Relaxed surfaces of Ti6Al2C (P-3m1)

Miller indices refer to the conventional cell with roughly a = 5.8 Å, c = 4.7 Å. A slab's termination, or an adsorbate's site, needn't be the most stable one. Unless it was free, the lattice is the bulk crystal's, which may come from another functional.

A (10-10) slab (12 Al, 6 C and 36 Ti atoms), relaxed in r2SCAN:
54
Lattice="5.8068 0 0 0 9.4971 0 0 0 28.1606" pbc="T T F"
Ti 2.903 3.607 7.336
Ti 2.903 8.356 7.336
Al 0 3.61 7.412
Al 0 8.358 7.412
Ti 1.424 1.221 8.207
Ti 4.383 1.221 8.207
Ti 1.424 5.97 8.207
Ti 4.383 5.97 8.207
C 2.903 0.01 9.025
C 2.903 4.759 9.025
Ti 1.439 3.535 9.907
Ti 4.367 3.535 9.907
Ti 1.439 8.284 9.907
Ti 4.367 8.284 9.907
Al 0 1.156 10.706
Al 0 5.905 10.706
Ti 2.903 1.202 10.753
Ti 2.903 5.95 10.753
Ti 0 3.537 12.375
Al 2.903 3.59 12.397
Ti 0 8.286 12.375
Al 2.903 8.339 12.397
Ti 1.475 1.215 13.229
Ti 4.332 1.215 13.229
Ti 1.475 5.964 13.229
Ti 4.332 5.964 13.229
C 0 0 14.08
C 0 4.749 14.08
Ti 1.475 3.534 14.932
Ti 4.332 3.534 14.932
Ti 1.475 8.282 14.932
Ti 4.332 8.282 14.932
Ti 0 1.211 15.785
Al 2.903 1.158 15.763
Al 2.903 5.907 15.763
Ti 0 5.96 15.785
Ti 2.903 3.547 17.407
Ti 2.903 8.295 17.407
Al 0 3.593 17.454
Al 0 8.341 17.454
Ti 1.439 1.213 18.253
Ti 4.367 1.213 18.253
Ti 1.439 5.962 18.253
Ti 4.367 5.962 18.253
C 2.903 4.738 19.135
C 2.903 9.487 19.135
Ti 1.424 3.527 19.953
Ti 4.383 3.527 19.953
Ti 1.424 8.276 19.953
Ti 4.383 8.276 19.953
Al 0 1.139 20.749
Al 0 5.887 20.749
Ti 2.903 1.141 20.824
Ti 2.903 5.89 20.824

A (20-21) slab (12 Al, 6 C and 36 Ti atoms, net moment 0.8 μB), relaxed in r2SCAN:
54
Lattice="5.8068 0 0 2.9034 10.7464 0 0 0 26.2108" pbc="T T F"
Ti 2.903 6.749 7.447
C 2.903 10.707 7.388
Ti 1.486 1.413 7.452
Ti 4.321 1.413 7.452
Al 5.807 6.903 7.46
Al 2.903 3.895 7.749
Ti 5.807 3.998 7.697
Ti 4.358 9.289 7.809
Ti 7.256 9.289 7.809
Ti 4.333 5.697 9.529
Ti 7.28 5.697 9.529
Al 2.903 0.229 9.576
Ti 5.807 0.225 9.61
C 5.807 4.197 9.721
Ti 1.46 2.702 9.919
Ti 4.347 2.702 9.919
Al 2.903 8.133 9.983
Ti 5.807 8.117 9.985
Al 2.903 4.43 11.761
Ti 5.807 4.483 11.799
Ti 4.327 9.857 11.83
Ti 7.286 9.857 11.83
C 5.807 8.378 12.038
Ti 2.903 1.565 12.117
Al 5.807 1.606 12.167
Ti 4.326 6.913 12.199
Ti 7.287 6.913 12.199
Ti 1.423 3.324 14.012
Ti 4.384 3.324 14.012
Al 2.903 8.63 14.044
Ti 5.807 8.671 14.093
C 2.903 1.858 14.173
Ti 1.424 0.38 14.381
Ti 4.383 0.38 14.381
Ti 2.903 5.754 14.412
Al 5.807 5.806 14.45
Ti 2.903 2.12 16.226
Al 5.807 2.103 16.228
Ti 4.363 7.534 16.292
Ti 7.25 7.534 16.292
C 2.903 6.039 16.49
Ti 2.903 10.011 16.601
Al 5.807 10.008 16.635
Ti 1.43 4.539 16.682
Ti 4.377 4.539 16.682
Ti 1.454 0.947 18.401
Ti 4.353 0.947 18.401
Ti 2.903 6.238 18.514
Al 5.807 6.341 18.462
Al 2.903 3.334 18.751
Ti 5.807 3.487 18.764
Ti 4.389 8.823 18.759
Ti 7.224 8.823 18.759
C 2.903 10.276 18.823

A (0001) slab (8 Al, 4 C and 24 Ti atoms, net moment 4.1 μB), relaxed in r2SCAN:
36
Lattice="5.8068 0 0 -2.9034 5.0288 0 0 0 31.3881" pbc="T T F"
Ti 0 1.705 7.383
Al 2.903 1.676 7.352
Ti -1.427 4.176 7.383
Ti 1.427 4.176 7.383
C 0 0 8.542
Al 0 3.353 9.714
Ti 1.471 0.849 9.78
Ti 4.336 0.849 9.78
Ti 2.903 3.331 9.78
Ti 0 1.703 12.102
Ti -1.428 4.177 12.102
Ti 1.428 4.177 12.102
Al 2.903 1.676 12.161
C 0 0 13.316
Ti 1.473 0.85 14.536
Ti 4.334 0.85 14.536
Ti 2.903 3.328 14.536
Al 0 3.353 14.472
Ti 0 1.701 16.853
Al 2.903 1.676 16.916
Ti -1.431 4.178 16.853
Ti 1.431 4.178 16.853
C 0 0 18.072
Al 0 3.353 19.227
Ti 1.475 0.852 19.286
Ti 4.332 0.852 19.286
Ti 2.903 3.326 19.286
Ti 0 1.698 21.608
Ti -1.433 4.18 21.608
Ti 1.433 4.18 21.608
Al 2.903 1.676 21.674
C 0 0 22.846
Ti 1.476 0.852 24.005
Ti 4.33 0.852 24.005
Ti 2.903 3.324 24.005
Al 0 3.353 24.036

A (01-11) slab (12 Al, 6 C and 36 Ti atoms), relaxed in r2SCAN:
54
Lattice="5.8068 0 0 0 13.833 0 0 0 24.5491" pbc="T T F"
Ti 1.46 3.86 7.465
Ti 4.347 3.86 7.465
Ti 1.443 10.777 7.465
Ti 4.363 10.777 7.465
Ti 2.903 1.563 8.574
Al 0 1.682 8.55
Ti 0 8.479 8.574
Al 2.903 8.598 8.55
C 2.903 3.665 8.86
C 0 10.581 8.86
Ti 2.903 5.767 9.025
Ti 0 12.683 9.025
Al 0 5.654 9.15
Al 2.903 12.571 9.15
Ti 1.421 3.48 10.313
Ti 4.386 3.48 10.313
Ti 1.483 10.397 10.313
Ti 4.324 10.397 10.313
Ti 1.429 0.598 10.803
Ti 4.378 0.598 10.803
Ti 1.474 7.514 10.803
Ti 4.332 7.514 10.803
Ti 0 5.241 12.023
Al 2.903 5.309 11.95
Al 0 12.225 11.95
Ti 2.903 12.157 12.023
C 2.903 0.396 12.275
C 0 7.313 12.275
Ti 2.903 2.468 12.526
Ti 0 9.385 12.526
Al 0 2.4 12.599
Al 2.903 9.317 12.599
Ti 1.429 0.194 13.746
Ti 4.378 0.194 13.746
Ti 1.474 7.111 13.746
Ti 4.332 7.111 13.746
Ti 1.483 4.229 14.236
Ti 4.324 4.229 14.236
Ti 1.421 11.145 14.236
Ti 4.386 11.145 14.236
Al 2.903 2.055 15.399
Al 0 8.971 15.399
Ti 0 1.942 15.524
Ti 2.903 8.858 15.524
C 0 4.044 15.689
C 2.903 10.961 15.689
Al 2.903 6.027 15.999
Ti 0 6.146 15.975
Al 0 12.943 15.999
Ti 2.903 13.063 15.975
Ti 1.443 3.849 17.084
Ti 4.363 3.849 17.084
Ti 1.46 10.765 17.084
Ti 4.347 10.765 17.084

A (02-21) slab (12 Al, 6 C and 36 Ti atoms, net moment 1.2 μB), relaxed in r2SCAN with the first 18 atoms held:
54
Lattice="5.8068 0 0 -2.9034 10.7464 0 0 0 27.1339" pbc="T T F"
Ti 1.474 1.191 11.794
Ti 4.333 1.191 11.794
Al 2.903 6.512 11.836
Ti 0 6.582 11.828
Ti 1.474 4.025 12.219
Ti 4.333 4.025 12.219
Ti 2.903 9.381 12.185
Al 0 9.451 12.177
C 0 0.51 13.118
Ti 0 2.385 14.05
Ti -1.43 7.741 14.016
Ti 1.43 7.741 14.016
Al 2.903 2.315 14.058
Ti 2.903 5.184 14.407
Al 0 5.254 14.399
Ti -1.43 10.575 14.441
Ti 1.43 10.575 14.441
C 2.903 7.06 15.34
Ti -1.438 9.59 7.386
Ti 1.438 9.59 7.386
Al 0 4.08 7.472
Ti 2.903 4.236 7.487
Al 2.903 7.126 7.735
Ti 1.499 1.733 7.847
Ti 4.308 1.733 7.847
Ti 0 7.023 7.755
C 0 8.894 8.67
Ti 1.476 5.374 9.536
Ti 4.331 5.374 9.536
Ti 2.903 0.026 9.619
Al 2.903 10.702 9.568
Ti 0 2.8 9.978
Al 2.903 2.906 9.965
Ti -1.481 8.229 9.992
Ti 1.481 8.229 9.992
C 0 4.699 10.883
Ti 1.429 3.542 16.229
Ti 4.378 3.542 16.229
Ti 2.903 8.96 16.238
Al 0 8.851 16.32
Ti 2.903 0.987 16.637
Al 0 1.08 16.663
Ti -1.427 6.382 16.675
Ti 1.427 6.382 16.675
C 2.903 2.886 17.563
Al 0 4.627 18.462
Ti 2.903 4.81 18.473
Ti -1.456 10.093 18.479
Ti 1.456 10.093 18.479
Al 2.903 7.681 18.704
Ti 1.449 2.226 18.828
Ti 4.357 2.226 18.828
Ti 0 7.428 18.943
C 0 9.234 19.464

A (11-21) slab (20 Al, 10 C and 60 Ti atoms), relaxed in r2SCAN:
90
Lattice="10.0576 0 0 0 11.1317 0 0 0 25.8823" pbc="T T F"
Ti 5.772 1.721 7.538
Ti 0.923 1.824 7.534
Ti 6.653 4.53 7.465
Ti 0.743 7.287 7.538
Ti 5.952 7.39 7.534
Ti 1.624 10.096 7.465
Al 1.592 4.613 7.564
Al 6.621 10.178 7.564
C 4.981 5.556 7.879
C 10.01 11.122 7.879
Ti 8.325 0.986 8.552
Ti 4.184 3.742 8.563
Ti 9.212 3.834 8.613
Ti 3.297 6.552 8.552
Ti 9.213 9.308 8.563
Ti 4.183 9.399 8.613
Al 3.307 0.994 8.658
Al 8.336 6.559 8.658
Al 6.705 3.059 9.834
Al 1.676 8.625 9.834
Ti 0.866 0.24 9.855
Ti 5.833 0.343 9.894
Ti 1.693 3.042 9.858
Ti 5.895 5.805 9.855
Ti 0.805 5.909 9.894
Ti 6.722 8.608 9.858
C 10.036 4.056 10.479
C 5.007 9.622 10.479
Ti 9.204 2.225 11.04
Al 3.346 5.057 11.043
Ti 4.175 7.79 11.04
Al 8.375 10.623 11.043
Ti 4.173 2.286 11.051
Ti 9.202 7.852 11.051
Ti 8.325 5.056 11.151
Ti 3.297 10.622 11.151
Ti 6.745 1.515 12.321
Al 1.665 1.553 12.328
Ti 5.866 4.348 12.332
Ti 1.716 7.081 12.321
Al 6.694 7.119 12.328
Ti 0.837 9.914 12.332
Ti 0.839 4.302 12.366
Ti 5.868 9.868 12.366
C 5.029 2.537 12.941
C 0 8.103 12.941
Ti 9.218 0.771 13.517
Ti 4.19 6.337 13.517
Ti 4.191 0.725 13.551
Al 8.392 3.52 13.554
Ti 3.313 3.558 13.561
Ti 9.22 6.291 13.551
Al 3.364 9.086 13.554
Ti 8.342 9.124 13.561
Ti 1.732 0.017 14.731
Ti 6.761 5.583 14.731
Al 6.711 0.016 14.839
Ti 0.854 2.849 14.842
Ti 5.884 2.787 14.831
Al 1.683 5.582 14.839
Ti 0.855 8.353 14.831
Ti 5.883 8.415 14.842
C 0.021 1.017 15.403
C 5.05 6.583 15.403
Al 3.353 2.014 16.048
Ti 8.364 2.032 16.025
Ti 4.224 4.73 15.989
Ti 9.191 4.834 16.027
Ti 3.335 7.597 16.025
Al 8.382 7.58 16.048
Ti 9.253 10.296 15.989
Ti 4.162 10.4 16.027
Al 6.75 4.08 17.224
Al 1.721 9.646 17.224
Ti 0.845 1.24 17.269
Ti 5.873 1.331 17.32
Ti 1.732 4.088 17.331
Ti 5.874 6.806 17.269
Ti 0.845 6.897 17.32
Ti 6.761 9.654 17.331
C 0.048 5.083 18.003
C 5.077 10.649 18.003
Al 8.466 0.461 18.318
Ti 9.135 3.249 18.348
Ti 4.286 3.352 18.345
Al 3.437 6.027 18.318
Ti 4.106 8.815 18.348
Ti 9.315 8.918 18.345
Ti 3.405 0.544 18.417
Ti 8.434 6.11 18.417

A (10-11) slab (12 Al, 6 C and 36 Ti atoms, net moment 3.1 μB), relaxed in r2SCAN:
54
Lattice="5.8068 0 0 0 13.833 0 0 0 25.6653" pbc="T T F"
C 0 13.815 7.525
Ti 1.439 12.357 7.619
Ti 4.368 12.357 7.619
Ti 1.499 1.345 8.043
Ti 4.308 1.345 8.043
Al 2.903 3.62 9.092
Ti 0 3.719 9.07
Ti 2.903 10.278 9.059
Al 0 10.54 9.149
Ti 2.903 6.515 9.683
Ti 0 13.444 9.716
Al 2.903 13.413 9.731
Al 0 6.542 9.768
Ti 1.467 1.81 10.815
Ti 4.34 1.81 10.815
Ti 1.453 8.639 10.836
Ti 4.354 8.639 10.836
C 0 3.285 11.044
C 2.903 10.152 11.067
Ti 1.48 4.764 11.337
Ti 4.327 4.764 11.337
Ti 1.434 11.62 11.39
Ti 4.373 11.62 11.39
Ti 2.903 13.829 12.533
Al 0 0.016 12.566
Ti 0 6.876 12.572
Al 2.903 6.916 12.585
Ti 0 2.905 13.093
Al 2.903 2.864 13.08
Al 0 9.764 13.099
Ti 2.903 9.785 13.133
Ti 1.48 5.016 14.328
Ti 4.327 5.016 14.328
Ti 1.434 11.994 14.276
Ti 4.373 11.994 14.276
C 0 6.495 14.621
C 2.903 13.461 14.599
Ti 1.453 1.141 14.829
Ti 4.354 1.141 14.829
Ti 1.467 7.97 14.85
Ti 4.34 7.97 14.85
Al 0 3.238 15.897
Ti 0 10.169 15.95
Al 2.903 10.2 15.934
Ti 2.903 3.265 15.983
Al 0 13.073 16.516
Ti 0 6.061 16.596
Al 2.903 6.16 16.573
Ti 2.903 13.336 16.606
Ti 1.499 8.435 17.622
Ti 4.308 8.435 17.622
Ti 1.439 11.257 18.046
Ti 4.368 11.257 18.046
C 0 9.799 18.14

A (01-12) slab (20 Al, 10 C and 60 Ti atoms, net moment 7.9 μB), relaxed in r2SCAN:
90
Lattice="5.8068 0 0 0 22.2445 0 0 0 28.3701" pbc="T T F"
Ti 1.453 4.323 7.539
Ti 4.354 4.323 7.539
Al 0 6.589 8.488
Ti 2.903 6.6 8.502
C 2.903 4.566 8.919
Al 0 2.601 9.224
Ti 2.903 2.487 9.269
Ti 1.466 8.823 9.564
Ti 4.341 8.823 9.564
Ti 1.443 20.024 9.594
Ti 4.363 20.024 9.594
Ti 1.422 4.849 10.36
Ti 4.384 4.849 10.36
Ti 0 0.066 10.533
Ti 0 11.141 10.611
Al 2.903 11.121 10.586
Al 2.903 22.237 10.677
C 0 9.111 10.978
C 0 20.25 10.985
Al 2.903 7.106 11.34
Ti 0 18.156 11.334
Al 2.903 18.28 11.286
Ti 0 7.058 11.423
Ti 1.428 13.388 11.632
Ti 4.379 13.388 11.632
Ti 1.429 2.271 11.695
Ti 4.378 2.271 11.695
Ti 1.479 20.518 12.428
Ti 4.328 20.518 12.428
Ti 1.477 9.364 12.45
Ti 4.33 9.364 12.45
Ti 2.903 15.72 12.57
Al 0 15.64 12.737
Ti 2.903 4.584 12.78
Al 0 4.542 12.861
C 2.903 13.68 13.042
C 2.903 2.53 13.156
Al 0 0.521 13.446
Al 0 11.646 13.424
Ti 2.903 0.477 13.528
Ti 2.903 11.608 13.473
Ti 1.474 17.913 13.753
Ti 4.333 17.913 13.753
Ti 1.475 6.8 13.858
Ti 4.332 6.8 13.858
Ti 1.428 13.91 14.512
Ti 4.378 13.91 14.512
Ti 1.43 2.797 14.618
Ti 4.377 2.797 14.618
Ti 0 20.233 14.842
Ti 0 9.102 14.897
Al 2.903 9.064 14.946
Al 2.903 20.189 14.924
C 0 18.18 15.214
C 0 7.03 15.328
Al 2.903 16.168 15.509
Al 2.903 5.07 15.633
Ti 0 16.126 15.59
Ti 0 4.99 15.8
Ti 1.424 0.192 15.942
Ti 4.382 0.192 15.942
Ti 1.427 11.345 15.92
Ti 4.38 11.345 15.92
Ti 1.475 7.322 16.738
Ti 4.332 7.322 16.738
Ti 1.475 18.439 16.675
Ti 4.332 18.439 16.675
Ti 2.903 13.652 16.947
Ti 2.903 2.554 17.036
Al 0 13.604 17.03
Al 0 2.43 17.084
C 2.903 0.46 17.385
C 2.903 11.599 17.392
Al 0 20.717 17.693
Al 0 9.588 17.784
Ti 2.903 9.569 17.759
Ti 2.903 20.644 17.837
Ti 1.481 15.861 18.01
Ti 4.326 15.861 18.01
Ti 1.46 0.686 18.776
Ti 4.347 0.686 18.776
Ti 1.438 11.887 18.806
Ti 4.369 11.887 18.806
Al 2.903 18.109 19.146
Ti 0 18.223 19.101
C 0 16.144 19.451
Ti 0 14.11 19.868
Al 2.903 14.12 19.882
Ti 1.45 16.387 20.832
Ti 4.356 16.387 20.832
